Relaxed structures from a DFT study of an adatom of In on free-standing monolayer 2H-WSe2

They can include metastable forms and reference structures, such as a clean host or a free molecule. Learned potentials proposed many of the starting structures, and made any amorphous part.

A slab (InSe72W36, charge +1), relaxed in HSE06:
109
Lattice="19.7233 0 0 -9.8616 17.0809 0 0 0 19" pbc="T T F"
Se 0.005 1.899 6.606
Se 3.29 1.901 6.59
Se 6.575 1.899 6.583
Se 9.862 1.899 6.583
Se 13.148 1.901 6.59
Se 16.433 1.9 6.606
Se -1.643 4.744 6.594
Se 1.647 4.745 6.59
Se 4.932 4.745 6.584
Se 8.218 4.745 6.581
Se 11.505 4.745 6.584
Se 14.789 4.745 6.59
Se -3.288 7.589 6.587
Se 0.001 7.589 6.587
Se 3.288 7.591 6.583
Se 6.575 7.591 6.581
Se 9.861 7.591 6.581
Se 13.148 7.591 6.583
Se -4.931 10.438 6.582
Se -1.643 10.437 6.582
Se 1.645 10.438 6.583
Se 4.931 10.438 6.583
Se 8.218 10.437 6.584
Se 11.505 10.437 6.583
Se -6.576 13.285 6.587
Se -3.287 13.286 6.582
Se 0.002 13.286 6.582
Se 3.291 13.286 6.587
Se 6.577 13.282 6.59
Se 9.861 13.282 6.59
Se -8.218 16.132 6.594
Se -4.932 16.134 6.587
Se -1.643 16.133 6.582
Se 1.646 16.134 6.587
Se 4.933 16.132 6.594
Se 8.219 16.128 6.606
W 6.576 0.001 8.246
W 9.861 0.001 8.246
W 4.936 2.849 8.249
W 8.219 2.848 8.245
W 11.501 2.848 8.249
W 3.292 5.696 8.249
W 6.576 5.695 8.244
W 9.86 5.694 8.244
W 13.145 5.697 8.249
W -4.933 8.541 8.246
W -1.643 8.54 8.247
W 1.645 8.541 8.246
W 4.932 8.54 8.245
W 8.218 8.538 8.244
W 11.503 8.539 8.244
W -6.575 11.385 8.246
W -3.287 11.387 8.244
W 0.001 11.387 8.244
W 3.288 11.386 8.246
W 6.574 11.382 8.249
W 9.863 11.382 8.249
W -4.93 14.234 8.247
W -1.643 14.234 8.244
W 1.645 14.234 8.247
W 3.289 0.003 8.254
W 13.149 0.003 8.254
W -1.642 2.855 8.261
W 1.659 2.855 8.257
W 14.778 2.856 8.258
W 0.003 5.693 8.254
W 16.433 5.693 8.254
W 4.933 14.232 8.254
W 8.219 14.217 8.257
W 11.505 14.231 8.254
W -9.853 17.076 8.261
W 6.568 17.077 8.261
Se 0.01 1.903 9.912
Se 3.303 1.901 9.916
Se 6.58 1.898 9.909
Se 9.857 1.898 9.909
Se 13.134 1.901 9.916
Se 16.428 1.903 9.912
Se 4.937 4.748 9.91
Se 8.218 4.746 9.907
Se 11.499 4.748 9.91
Se -1.643 4.758 9.919
Se 1.654 4.756 9.916
Se 14.783 4.757 9.916
Se -3.289 7.597 9.91
Se 0.002 7.597 9.91
Se 3.29 7.595 9.909
Se 6.576 7.591 9.907
Se 9.861 7.591 9.907
Se 13.146 7.596 9.909
Se -4.929 10.439 9.907
Se -1.643 10.44 9.907
Se 1.643 10.439 9.907
Se 4.929 10.434 9.909
Se 8.218 10.431 9.91
Se 11.508 10.433 9.909
Se -6.57 13.28 9.91
Se -3.285 13.284 9.907
Se -0.001 13.284 9.907
Se 3.284 13.281 9.91
Se 6.57 13.27 9.916
Se 9.868 13.27 9.916
Se -8.205 16.125 9.919
Se -4.924 16.131 9.91
Se -1.643 16.131 9.907
Se 1.639 16.131 9.91
Se 4.92 16.125 9.92
Se 8.219 16.121 9.912
In 18.081 0.95 12.419

A slab (InSe72W36, charge +1), relaxed in HSE06:
109
Lattice="19.7233 0 0 -9.8616 17.0809 0 0 0 19" pbc="T T F"
Se 0.008 1.897 6.641
Se 3.294 1.901 6.633
Se 6.581 1.901 6.627
Se 9.867 1.901 6.627
Se 13.154 1.901 6.633
Se 16.44 1.897 6.641
Se -1.638 4.744 6.633
Se 1.651 4.747 6.63
Se 4.938 4.748 6.628
Se 8.224 4.748 6.627
Se 11.51 4.747 6.628
Se 14.798 4.747 6.63
Se -3.282 7.594 6.629
Se 0.007 7.595 6.629
Se 3.295 7.595 6.63
Se 6.582 7.595 6.633
Se 9.867 7.594 6.633
Se 13.154 7.595 6.63
Se -4.929 10.444 6.633
Se -1.637 10.443 6.629
Se 1.654 10.444 6.633
Se 4.942 10.442 6.642
Se 8.225 10.439 6.643
Se 11.506 10.442 6.641
Se -6.571 13.292 6.641
Se -3.282 13.29 6.63
Se 0.007 13.29 6.63
Se 3.296 13.293 6.642
Se -8.21 16.136 6.643
Se -4.925 16.137 6.633
Se -1.637 16.136 6.628
Se 1.65 16.137 6.633
Se 4.934 16.138 6.643
Se 6.584 13.29 6.669
Se 9.864 13.29 6.668
Se 8.223 16.131 6.668
W 0.022 0.007 8.312
W 3.299 0.007 8.301
W 6.583 0.005 8.291
W 9.866 0.005 8.292
W 13.149 0.007 8.302
W 16.426 0.008 8.313
W -1.638 2.848 8.301
W 1.653 2.853 8.297
W 4.94 2.851 8.291
W 8.224 2.85 8.289
W 11.508 2.851 8.292
W 14.795 2.853 8.297
W -3.282 5.697 8.292
W 0.007 5.697 8.292
W 3.295 5.696 8.291
W 6.581 5.694 8.292
W 9.867 5.694 8.292
W 13.153 5.696 8.292
W -4.925 8.543 8.292
W -1.637 8.544 8.29
W 1.65 8.543 8.292
W 4.937 8.539 8.297
W 8.224 8.537 8.302
W 11.512 8.539 8.297
W -6.57 11.392 8.301
W -3.281 11.392 8.292
W 0.006 11.392 8.292
W 3.295 11.392 8.302
W 6.586 11.374 8.313
W 9.864 11.374 8.313
W -8.2 14.249 8.312
W -4.92 14.239 8.297
W -1.637 14.239 8.291
W 1.646 14.239 8.297
W 8.224 14.238 8.331
W 4.924 14.25 8.313
Se 0.014 1.915 9.964
Se 3.301 1.909 9.958
Se 6.583 1.903 9.953
Se 9.865 1.903 9.954
Se 13.147 1.909 9.959
Se 16.435 1.916 9.965
Se 4.938 4.748 9.954
Se 8.224 4.745 9.954
Se 11.51 4.747 9.954
Se -1.637 4.753 9.956
Se 1.652 4.753 9.955
Se 14.796 4.753 9.956
Se -3.28 7.595 9.953
Se 0.005 7.595 9.953
Se 3.29 7.591 9.956
Se 6.578 7.584 9.959
Se 9.871 7.584 9.959
Se 13.158 7.59 9.956
Se -4.92 10.439 9.956
Se -1.638 10.441 9.953
Se 1.645 10.439 9.956
Se 4.928 10.427 9.965
Se 8.225 10.419 9.976
Se 11.52 10.428 9.965
Se -6.552 13.288 9.964
Se -3.276 13.288 9.956
Se 0.001 13.288 9.956
Se 3.276 13.288 9.966
Se 6.552 13.272 9.97
Se 9.895 13.274 9.971
Se -8.193 16.146 9.974
Se -4.914 16.138 9.959
Se -1.637 16.136 9.954
Se 1.639 16.138 9.959
Se 4.917 16.148 9.976
Se 8.225 16.167 9.971
In 8.205 14.227 12.373

A slab (InSe72W36, net moment 1 μB), relaxed in HSE06:
109
Lattice="19.7233 0 0 -9.8616 17.0809 0 0 0 19" pbc="T T F"
Se -0.005 1.895 6.605
Se 3.29 1.899 6.565
Se 6.567 1.896 6.59
Se 9.855 1.895 6.588
Se 13.143 1.895 6.588
Se 16.432 1.891 6.593
Se -1.653 4.742 6.587
Se 1.639 4.736 6.592
Se 4.925 4.739 6.59
Se 8.212 4.741 6.586
Se 11.499 4.741 6.586
Se 14.786 4.741 6.588
Se -3.293 7.589 6.587
Se -0.005 7.586 6.59
Se 3.282 7.587 6.587
Se 6.569 7.588 6.588
Se 9.855 7.588 6.587
Se 13.142 7.588 6.586
Se -4.936 10.435 6.588
Se -1.649 10.435 6.587
Se 1.638 10.435 6.589
Se 4.926 10.436 6.589
Se 8.212 10.435 6.588
Se 11.499 10.435 6.588
Se -6.582 13.279 6.588
Se -3.295 13.284 6.591
Se -0.005 13.282 6.589
Se 3.283 13.283 6.589
Se 6.572 13.283 6.593
Se 9.854 13.285 6.593
Se -8.224 16.129 6.605
Se -4.941 16.133 6.593
Se -1.65 16.129 6.587
Se 1.639 16.129 6.59
Se 4.928 16.13 6.593
Se 8.211 16.128 6.58
W 3.287 0.035 8.248
W 1.675 2.83 8.248
W 8.213 2.846 8.249
W 11.499 2.844 8.249
W 6.571 5.69 8.249
W 9.855 5.69 8.248
W 13.141 5.691 8.248
W 16.429 5.692 8.25
W -1.649 8.538 8.249
W 1.64 8.537 8.25
W 4.925 8.536 8.25
W 8.213 8.537 8.249
W 11.5 8.535 8.248
W 14.785 8.537 8.248
W -3.292 11.384 8.25
W -0.006 11.384 8.25
W -0.007 17.078 8.25
W 13.143 -0.001 8.251
W 4.917 2.839 8.252
W 14.784 2.843 8.251
W 18.06 2.855 8.254
W -0.013 5.686 8.251
W 3.283 5.691 8.25
W 3.282 11.385 8.25
W 6.571 11.382 8.252
W 9.854 11.382 8.252
W 13.144 11.382 8.25
W -4.944 14.227 8.252
W -1.649 14.233 8.25
W 1.639 14.23 8.25
W 4.925 14.231 8.253
W 8.212 14.242 8.256
W 11.503 14.213 8.255
W -3.291 17.079 8.25
W 6.578 17.072 8.256
W 9.831 17.063 8.258
Se -0.006 1.903 9.913
Se 3.283 1.896 9.943
Se 6.57 1.896 9.911
Se 9.856 1.896 9.91
Se 13.14 1.896 9.913
Se 16.425 1.895 9.917
Se -1.656 4.75 9.917
Se 1.642 4.736 9.907
Se 4.927 4.742 9.911
Se 8.213 4.742 9.911
Se 11.498 4.742 9.91
Se 14.784 4.744 9.911
Se -3.295 7.591 9.91
Se -0.005 7.587 9.91
Se 3.282 7.588 9.912
Se 6.569 7.587 9.91
Se 9.856 7.587 9.91
Se 13.142 7.588 9.91
Se -4.936 10.432 9.911
Se -1.649 10.435 9.912
Se 1.638 10.435 9.911
Se 4.925 10.434 9.911
Se 8.212 10.432 9.913
Se 11.5 10.431 9.911
Se -6.577 13.272 9.918
Se -3.293 13.283 9.911
Se -0.006 13.282 9.911
Se 3.281 13.282 9.913
Se 6.568 13.28 9.915
Se 9.853 13.277 9.917
Se -8.217 16.125 9.913
Se -4.939 16.135 9.908
Se -1.649 16.129 9.912
Se 1.637 16.129 9.911
Se 4.923 16.129 9.915
Se 8.209 16.127 9.937
In 0.659 0.381 12.435

A slab (InSe72W36, charge +1), relaxed in rev-vdW-DF2:
109
Lattice="19.8263 0 0 -9.9132 17.1701 0 0 0 19" pbc="T T F"
Se 3.308 1.91 6.631
Se 6.609 1.91 6.624
Se 9.913 1.909 6.619
Se 13.217 1.91 6.624
Se 16.518 1.91 6.631
Se -1.655 4.766 6.631
Se 1.655 4.766 6.631
Se 4.958 4.769 6.624
Se 8.262 4.77 6.618
Se 11.565 4.77 6.618
Se 14.868 4.769 6.624
Se -3.305 7.63 6.621
Se 0 7.626 6.625
Se 3.306 7.63 6.621
Se 6.61 7.631 6.619
Se 9.913 7.631 6.618
Se 13.217 7.631 6.619
Se -4.958 10.493 6.621
Se -1.653 10.492 6.62
Se 1.653 10.492 6.62
Se 4.958 10.492 6.621
Se 8.263 10.492 6.624
Se 11.564 10.492 6.624
Se -6.613 13.354 6.631
Se -3.309 13.357 6.625
Se 0 13.355 6.62
Se 3.308 13.357 6.625
Se 6.613 13.354 6.631
Se 9.913 13.351 6.631
Se -4.959 16.22 6.631
Se -1.653 16.218 6.621
Se 1.652 16.218 6.621
Se 4.958 16.22 6.631
Se 0 1.903 6.658
Se -8.265 16.219 6.658
Se 8.265 16.218 6.658
W 0 0 8.343
W 3.318 0.014 8.321
W 6.613 0.003 8.308
W 9.913 0.002 8.302
W 13.213 0.003 8.307
W 16.508 0.014 8.32
W 1.671 2.866 8.321
W 4.963 2.865 8.312
W 8.263 2.864 8.303
W 11.563 2.864 8.302
W 14.863 2.865 8.312
W 18.155 2.866 8.32
W 0 5.72 8.312
W 3.309 5.726 8.308
W 6.612 5.724 8.303
W 9.913 5.723 8.3
W 13.214 5.724 8.302
W 16.518 5.726 8.307
W -1.654 8.584 8.303
W 1.654 8.584 8.303
W 4.959 8.584 8.302
W 8.262 8.582 8.303
W 11.565 8.582 8.303
W 14.868 8.584 8.302
W -3.306 11.446 8.303
W 0 11.447 8.302
W 3.306 11.446 8.303
W 6.609 11.442 8.308
W 9.913 11.44 8.312
W 13.218 11.442 8.308
W -4.959 14.31 8.312
W -1.652 14.31 8.303
W 1.652 14.31 8.303
W 4.959 14.31 8.311
W 8.267 14.29 8.321
W 11.56 14.29 8.321
Se 0 1.945 9.997
Se 3.324 1.919 10.006
Se 6.619 1.911 9.989
Se 9.913 1.909 9.985
Se 13.207 1.911 9.989
Se 16.502 1.919 10.006
Se -1.661 4.783 9.995
Se 1.66 4.783 9.995
Se 4.965 4.777 9.989
Se 8.264 4.771 9.984
Se 11.562 4.771 9.984
Se 14.862 4.777 9.989
Se -3.307 7.635 9.986
Se 0 7.635 9.986
Se 3.307 7.636 9.986
Se 6.61 7.631 9.985
Se 9.913 7.628 9.984
Se 13.216 7.63 9.985
Se -4.954 10.488 9.986
Se -1.651 10.493 9.984
Se 1.652 10.493 9.984
Se 4.954 10.488 9.986
Se 8.259 10.482 9.989
Se 11.568 10.482 9.989
Se -6.601 13.341 9.995
Se 6.601 13.341 9.995
Se 9.913 13.332 10.006
Se -3.301 13.353 9.986
Se 0 13.354 9.984
Se 3.301 13.353 9.986
Se -8.229 16.198 9.998
Se -4.941 16.217 9.995
Se -1.647 16.216 9.986
Se 1.647 16.216 9.986
Se 4.94 16.217 9.994
Se 8.228 16.198 9.998
In 0 0.004 12.382

A slab (InSe72W36, charge -1, net moment 2 μB), relaxed in HSE06:
109
Lattice="19.7233 0 0 -9.8616 17.0809 0 0 0 19" pbc="T T F"
Se 0.001 1.893 6.611
Se 3.289 1.894 6.614
Se 6.575 1.898 6.604
Se 9.861 1.898 6.606
Se 13.148 1.897 6.608
Se 16.433 1.894 6.609
Se -1.644 4.741 6.608
Se 1.641 4.743 6.61
Se 4.929 4.744 6.605
Se 8.218 4.745 6.606
Se 11.504 4.744 6.601
Se 14.793 4.745 6.608
Se -3.287 7.591 6.607
Se -0.001 7.591 6.61
Se 3.285 7.591 6.609
Se 6.572 7.59 6.609
Se 9.86 7.592 6.608
Se 13.15 7.591 6.608
Se -4.934 10.439 6.608
Se -1.644 10.438 6.609
Se 1.639 10.436 6.604
Se 4.933 10.441 6.616
Se 8.212 10.436 6.599
Se 11.501 10.438 6.608
Se -6.578 13.289 6.611
Se -3.29 13.284 6.61
Se -0.001 13.284 6.609
Se 3.29 13.285 6.616
Se 6.567 13.281 6.591
Se 9.866 13.291 6.624
Se -8.211 16.136 6.575
Se -4.933 16.135 6.614
Se -1.645 16.13 6.605
Se 1.641 16.131 6.608
Se 4.926 16.128 6.6
Se 8.225 16.133 6.623
W 6.582 0.006 8.267
W 9.856 -0.001 8.267
W 16.408 -0.001 8.266
W 1.642 2.846 8.27
W 8.216 2.846 8.266
W 14.791 2.848 8.267
W 18.077 2.844 8.27
W 4.94 2.85 8.268
W 11.504 2.852 8.266
W -3.285 5.696 8.268
W -0.005 5.692 8.269
W 3.288 5.692 8.269
W 6.571 5.689 8.267
W 9.865 5.69 8.266
W 13.141 5.689 8.266
W -4.927 8.541 8.268
W -1.647 8.539 8.269
W 1.642 8.544 8.269
W 4.928 8.537 8.269
W 8.215 8.544 8.267
W 11.506 8.539 8.267
W -3.291 11.383 8.269
W 0.002 11.384 8.269
W 3.274 11.379 8.27
W 6.586 11.396 8.27
W 9.847 11.362 8.265
W 13.146 11.387 8.27
W -4.932 14.233 8.269
W -1.644 14.236 8.268
W 1.64 14.234 8.269
W 4.944 14.24 8.27
W 8.182 14.214 8.269
W -8.201 14.286 8.267
W -9.809 17.069 8.268
W -6.597 17.068 8.27
W 3.289 17.077 8.267
Se 0.003 1.893 9.927
Se 3.29 1.897 9.926
Se 6.577 1.899 9.93
Se 9.861 1.899 9.926
Se 13.147 1.898 9.925
Se 16.431 1.896 9.928
Se -1.645 4.742 9.93
Se 1.642 4.744 9.928
Se 4.93 4.744 9.93
Se 8.219 4.744 9.926
Se 11.503 4.743 9.931
Se 14.791 4.745 9.926
Se -3.288 7.591 9.93
Se -0.001 7.592 9.929
Se 3.286 7.591 9.929
Se 6.573 7.588 9.927
Se 9.861 7.589 9.925
Se 13.149 7.59 9.926
Se -4.934 10.438 9.93
Se -1.644 10.437 9.929
Se 1.639 10.435 9.936
Se 4.932 10.44 9.925
Se 8.214 10.431 9.94
Se 11.501 10.434 9.928
Se -6.577 13.29 9.927
Se -3.289 13.284 9.928
Se -0.001 13.284 9.928
Se 3.289 13.285 9.925
Se 9.867 13.292 9.93
Se -4.93 16.135 9.926
Se -1.645 16.132 9.93
Se 1.64 16.132 9.927
Se 4.922 16.132 9.94
Se 8.226 16.133 9.93
Se 6.57 13.283 9.951
Se -8.221 16.13 9.975
In 8.976 14.665 12.425

A slab (InSe72W36, charge -1), relaxed in HSE06:
109
Lattice="19.7233 0 0 -9.8616 17.0809 0 0 0 19" pbc="T T F"
Se 3.311 1.912 6.552
Se 6.546 1.903 6.73
Se 9.846 1.894 6.721
Se 13.14 1.894 6.721
Se 16.432 1.893 6.718
Se 1.627 4.708 6.745
Se 4.92 4.72 6.729
Se 8.209 4.741 6.714
Se 11.492 4.739 6.719
Se 14.778 4.74 6.72
Se -1.67 4.751 6.71
Se -3.299 7.592 6.719
Se -0.008 7.587 6.715
Se 3.276 7.579 6.712
Se 6.561 7.583 6.72
Se 9.848 7.585 6.719
Se 13.136 7.586 6.718
Se -4.938 10.432 6.719
Se -1.653 10.435 6.717
Se 1.636 10.434 6.721
Se 4.923 10.434 6.721
Se 8.209 10.435 6.721
Se 11.493 10.431 6.72
Se -6.584 13.264 6.71
Se -3.298 13.284 6.716
Se -0.01 13.284 6.721
Se 3.282 13.284 6.72
Se 6.572 13.287 6.726
Se 9.854 13.288 6.719
Se -8.199 16.139 6.75
Se -4.971 16.139 6.744
Se -1.661 16.131 6.713
Se 1.634 16.13 6.721
Se 4.929 16.132 6.726
Se 8.225 16.138 6.717
Se 0.014 1.915 6.751
W 6.569 0 8.376
W 13.14 -0.001 8.382
W 3.273 0.188 8.371
W 1.802 2.74 8.371
W 4.833 2.793 8.378
W 11.494 2.842 8.381
W 14.785 2.839 8.382
W 8.209 2.857 8.38
W 18.037 2.882 8.382
W -0.053 5.697 8.379
W 3.284 5.69 8.376
W 6.576 5.683 8.38
W 9.848 5.688 8.38
W 13.133 5.69 8.38
W 16.42 5.695 8.38
W -1.649 8.54 8.379
W 1.639 8.532 8.378
W 4.915 8.532 8.379
W 8.206 8.536 8.38
W 11.493 8.532 8.38
W 14.78 8.536 8.379
W -3.292 11.387 8.379
W -0.011 11.383 8.379
W 3.279 11.386 8.38
W 6.568 11.383 8.382
W 9.85 11.387 8.382
W 13.14 11.377 8.38
W -4.956 14.192 8.38
W -1.656 14.238 8.379
W 1.637 14.231 8.38
W 4.923 14.232 8.384
W 8.216 14.244 8.387
W 11.514 14.185 8.382
W -0.017 17.074 8.38
W 6.581 17.078 8.387
W 9.844 17.073 8.39
Se 0.01 1.921 10.031
Se 6.547 1.898 10.032
Se 9.845 1.893 10.04
Se 13.138 1.895 10.042
Se 1.633 4.703 10.004
Se 4.915 4.724 10.033
Se 8.208 4.741 10.047
Se 11.491 4.74 10.042
Se 14.776 4.743 10.041
Se -3.299 7.594 10.04
Se -0.007 7.588 10.043
Se 3.276 7.577 10.042
Se 6.56 7.582 10.039
Se 9.848 7.585 10.041
Se 13.137 7.587 10.041
Se -4.937 10.431 10.04
Se -1.652 10.435 10.041
Se 1.635 10.433 10.038
Se 4.921 10.432 10.04
Se 8.208 10.433 10.042
Se 11.494 10.428 10.041
Se -3.296 13.284 10.043
Se -0.011 13.283 10.038
Se 3.279 13.282 10.043
Se 6.569 13.283 10.043
Se 9.855 13.282 10.05
Se -8.196 16.132 10.033
Se -4.972 16.147 10.005
Se -1.663 16.132 10.043
Se 1.631 16.129 10.04
Se 4.925 16.131 10.043
Se 16.428 1.896 10.051
Se -1.672 4.758 10.053
Se -6.579 13.258 10.053
Se 8.22 16.135 10.062
Se 3.263 1.884 10.221
In 1.089 0.631 12.448

A slab (InSe72W36, net moment 1 μB), relaxed in rev-vdW-DF2:
109
Lattice="19.8263 0 0 -9.9132 17.1701 0 0 0 19" pbc="T T F"
Se 0.003 1.902 6.604
Se 3.306 1.905 6.603
Se 6.609 1.908 6.598
Se 9.912 1.908 6.598
Se 13.216 1.909 6.599
Se 16.517 1.909 6.596
Se -1.65 4.768 6.603
Se 1.653 4.769 6.6
Se 4.958 4.768 6.601
Se 8.26 4.768 6.598
Se 11.565 4.769 6.595
Se 14.87 4.771 6.597
Se -3.302 7.632 6.598
Se 0.002 7.633 6.601
Se 3.306 7.633 6.603
Se 6.608 7.63 6.6
Se 9.913 7.63 6.599
Se 13.219 7.63 6.597
Se -4.957 10.495 6.603
Se -1.65 10.494 6.601
Se 1.656 10.495 6.602
Se 4.96 10.495 6.606
Se 8.255 10.495 6.603
Se 11.564 10.488 6.596
Se -6.612 13.36 6.604
Se -3.304 13.356 6.6
Se 0.003 13.355 6.603
Se 3.308 13.357 6.606
Se 6.611 13.356 6.592
Se 9.914 13.356 6.617
Se -8.252 16.221 6.575
Se -4.958 16.219 6.603
Se -1.653 16.218 6.601
Se 1.651 16.217 6.6
Se 4.956 16.21 6.603
Se 8.263 16.216 6.617
W 6.61 0.005 8.282
W 9.914 0.002 8.281
W 13.214 0.001 8.282
W 16.505 0.012 8.28
W 1.655 2.863 8.283
W 4.961 2.86 8.282
W 8.261 2.862 8.281
W 11.564 2.865 8.279
W 14.868 2.865 8.28
W 18.168 2.856 8.282
W -3.305 5.726 8.28
W 0.003 5.724 8.282
W 3.305 5.722 8.283
W 6.611 5.723 8.281
W 9.915 5.72 8.279
W 13.216 5.722 8.279
W -4.955 8.584 8.28
W -1.652 8.585 8.282
W 1.653 8.589 8.284
W 4.961 8.583 8.285
W 8.26 8.581 8.282
W 11.567 8.582 8.28
W -3.302 11.449 8.282
W 0.004 11.446 8.284
W 3.306 11.447 8.287
W 9.915 11.426 8.28
W 13.21 11.445 8.282
W 6.61 11.461 8.289
W -8.253 14.349 8.281
W -4.954 14.311 8.283
W -1.653 14.31 8.283
W 1.653 14.313 8.285
W 4.969 14.302 8.289
W 8.24 14.297 8.293
W -9.874 17.157 8.281
W -6.619 17.164 8.286
Se 0.005 1.904 9.96
Se 3.307 1.908 9.965
Se 6.611 1.909 9.965
Se 9.912 1.91 9.963
Se 13.215 1.913 9.962
Se 16.514 1.916 9.966
Se -1.652 4.769 9.96
Se 1.653 4.77 9.964
Se 4.959 4.768 9.963
Se 8.262 4.768 9.963
Se 11.566 4.77 9.962
Se 14.868 4.772 9.961
Se -3.304 7.632 9.964
Se 0 7.632 9.964
Se 3.306 7.631 9.964
Se 6.61 7.627 9.965
Se 9.916 7.626 9.962
Se 13.219 7.628 9.961
Se -4.957 10.494 9.96
Se -1.651 10.493 9.964
Se 1.654 10.494 9.968
Se 4.957 10.491 9.969
Se 8.26 10.487 9.968
Se 11.568 10.482 9.966
Se 9.93 13.343 9.957
Se -6.609 13.361 9.96
Se -3.304 13.356 9.964
Se 0.001 13.355 9.964
Se 3.303 13.356 9.969
Se 6.604 13.352 9.993
Se -8.257 16.218 9.998
Se -4.955 16.218 9.965
Se -1.652 16.219 9.963
Se 1.649 16.219 9.965
Se 4.951 16.218 9.968
Se 8.26 16.237 9.957
In 8.736 14.579 12.425

A slab (InSe72W36, charge -1), relaxed in rev-vdW-DF2:
109
Lattice="19.8263 0 0 -9.9132 17.1701 0 0 0 19" pbc="T T F"
Se 3.326 1.92 6.542
Se 0.019 1.92 6.701
Se 6.593 1.918 6.687
Se 9.91 1.909 6.679
Se 13.22 1.909 6.68
Se 16.527 1.901 6.676
Se 1.654 4.747 6.691
Se -1.661 4.776 6.667
Se 4.957 4.751 6.687
Se 8.264 4.771 6.673
Se 11.564 4.77 6.677
Se 14.869 4.771 6.677
Se -3.303 7.633 6.676
Se 0.005 7.63 6.676
Se 3.307 7.625 6.673
Se 6.609 7.628 6.679
Se 9.913 7.63 6.677
Se 13.218 7.631 6.674
Se -4.954 10.492 6.676
Se -1.65 10.494 6.676
Se 1.655 10.494 6.679
Se 4.96 10.495 6.681
Se 8.263 10.494 6.68
Se 11.566 10.491 6.677
Se -6.608 13.344 6.667
Se -3.303 13.36 6.676
Se 0.003 13.357 6.679
Se 3.31 13.358 6.678
Se 6.615 13.359 6.685
Se 9.91 13.362 6.676
Se -8.24 16.226 6.701
Se -4.975 16.229 6.691
Se -1.656 16.221 6.673
Se 1.656 16.218 6.681
Se 4.964 16.219 6.685
Se 8.275 16.224 6.669
W 3.308 0.152 8.348
W 1.785 2.789 8.348
W 6.612 0.006 8.355
W 9.909 0 8.359
W 13.221 0.005 8.362
W 4.878 2.816 8.358
W 8.264 2.875 8.359
W 11.566 2.863 8.359
W 14.874 2.861 8.36
W 18.148 2.89 8.355
W -3.305 5.726 8.357
W -0.024 5.722 8.356
W 3.311 5.723 8.356
W 6.622 5.719 8.359
W 9.913 5.723 8.359
W 13.216 5.727 8.358
W -4.957 8.585 8.356
W -1.647 8.588 8.357
W 1.66 8.583 8.358
W 4.954 8.582 8.359
W 8.262 8.585 8.359
W 11.568 8.582 8.358
W -6.607 11.445 8.357
W -3.3 11.45 8.357
W 0.001 11.447 8.359
W 6.614 11.447 8.362
W 3.307 11.452 8.36
W 9.915 11.451 8.36
W -4.97 14.288 8.356
W -1.65 14.316 8.358
W 1.658 14.308 8.36
W 4.958 14.309 8.364
W 8.267 14.328 8.365
W 11.577 14.271 8.355
W 6.629 17.165 8.365
W 9.901 17.163 8.368
Se 0.015 1.935 10.026
Se 6.594 1.913 10.034
Se 9.909 1.909 10.039
Se 13.219 1.911 10.041
Se 16.526 1.908 10.047
Se 1.658 4.742 10.015
Se -1.662 4.781 10.047
Se 4.953 4.754 10.034
Se 8.263 4.771 10.045
Se 11.565 4.771 10.041
Se 14.869 4.774 10.04
Se -3.305 7.634 10.038
Se 0.005 7.629 10.038
Se 3.306 7.623 10.041
Se 6.608 7.627 10.039
Se 9.914 7.63 10.041
Se 13.219 7.632 10.04
Se -4.954 10.491 10.037
Se -1.65 10.494 10.04
Se 1.654 10.493 10.039
Se 4.959 10.493 10.039
Se 8.265 10.493 10.041
Se 11.569 10.489 10.04
Se -6.604 13.34 10.047
Se -3.304 13.36 10.038
Se 0.001 13.356 10.039
Se 3.307 13.356 10.045
Se 6.613 13.357 10.044
Se 9.916 13.358 10.047
Se -8.23 16.215 10.026
Se -4.978 16.235 10.015
Se -1.659 16.222 10.041
Se 1.653 16.218 10.039
Se 4.961 16.219 10.044
Se 8.272 16.222 10.068
Se 3.287 1.898 10.184
In 0.921 0.531 12.458
